Relaxed point defects in LiPtRhO4 (Imma)

Each is one defect in a periodic cell, named by the atoms that it adds and removes. Nearby atoms may have rearranged, and its site needn't be the most stable one. Unless it was free, the lattice is the bulk crystal's, which may come from another functional.

N in place of one O atom (Li12NO47Pt12Rh12, atomic moments summing to 0.9 μB), loosely relaxed in r2SCAN:
84
Lattice="-6.0401 0 8.5964 -6.0401 0 -8.5964 -3.0201 -9.1647 -4.2982" pbc="T T T"
O -7.717 -4.585 -8.698
Pt -9.063 -9.156 -8.602
Pt -9.062 -6.107 -8.601
O -10.409 -7.631 -8.498
O -7.718 -7.632 -8.54
Li -6.047 -4.572 -7.461
O -9.065 -9.009 -6.569
O -9.065 -6.254 -6.568
O -9.059 -2.903 -6.565
Rh -10.579 -7.632 -6.45
Rh -7.574 -7.631 -6.404
Rh -4.538 -7.632 -6.448
Rh -7.55 -1.526 -6.449
Rh -4.532 -1.52 -6.448
O -12.085 -9.006 -6.329
O -6.053 -9.012 -6.325
O -6.052 -6.251 -6.325
O -6.041 -2.898 -6.32
O -6.047 -0.145 -6.326
Li -9.051 -4.577 -5.422
N -7.309 -7.631 -4.495
O -13.428 -7.632 -4.398
O -10.74 -7.632 -4.402
O -4.691 -7.632 -4.397
O -7.398 -1.514 -4.395
O -4.698 -1.512 -4.4
Pt -12.084 -9.159 -4.3
Pt -6.05 -9.157 -4.287
Pt -12.084 -6.105 -4.299
Pt -6.049 -6.106 -4.288
Pt -6.036 -3.041 -4.293
O -10.739 -4.578 -4.2
O -7.38 -4.57 -4.194
O -4.651 -4.516 -4.184
Li -9.068 -7.641 -3.153
Li -3.031 -7.631 -3.163
Li -9.06 -1.521 -3.169
Li -3.029 -1.522 -3.158
O -12.081 -5.954 -2.274
O -6.037 -5.953 -2.265
O -12.082 -3.202 -2.272
O -6.039 -3.193 -2.266
Rh -10.571 -4.577 -2.15
Rh -4.529 -4.571 -2.15
Rh -7.55 -4.572 -2.144
Rh -1.512 -4.578 -2.15
O -9.059 -5.952 -2.027
O -3.027 -5.953 -2.027
O -9.062 -3.198 -2.028
O -3.02 -3.2 -2.022
Li -12.105 -7.63 -1.142
Li -6.044 -7.63 -1.136
Li -12.098 -1.538 -1.116
Li -6.046 -1.532 -1.125
O -10.408 -4.575 -0.1
O -7.72 -4.577 -0.097
O -4.376 -4.584 -0.095
Pt -9.065 -9.16 0
Pt -9.065 -6.103 0
Pt -9.063 -3.05 -0.001
Pt -3.016 -3.056 0.005
O -10.41 -7.631 0.098
O -7.723 -7.631 0.1
O -1.633 -1.579 0.112
O -10.405 -1.522 0.1
O -7.718 -1.521 0.097
O -4.361 -1.529 0.103
Li -6.037 -4.577 1.132
O -9.071 -9.007 2.027
O -9.071 -6.256 2.028
O -9.063 -2.897 2.026
O -9.061 -0.144 2.023
O -3.018 -0.145 2.033
Rh -7.559 -7.631 2.149
Rh -7.551 -1.522 2.148
Rh -4.53 -1.526 2.152
O -6.045 -6.257 2.269
O -6.043 -2.901 2.27
O -6.04 -0.145 2.27
Li -9.075 -4.562 3.18
O -7.388 -1.523 4.197
O -4.701 -1.522 4.2
Pt -6.043 -3.05 4.298
O -7.386 -4.578 4.398
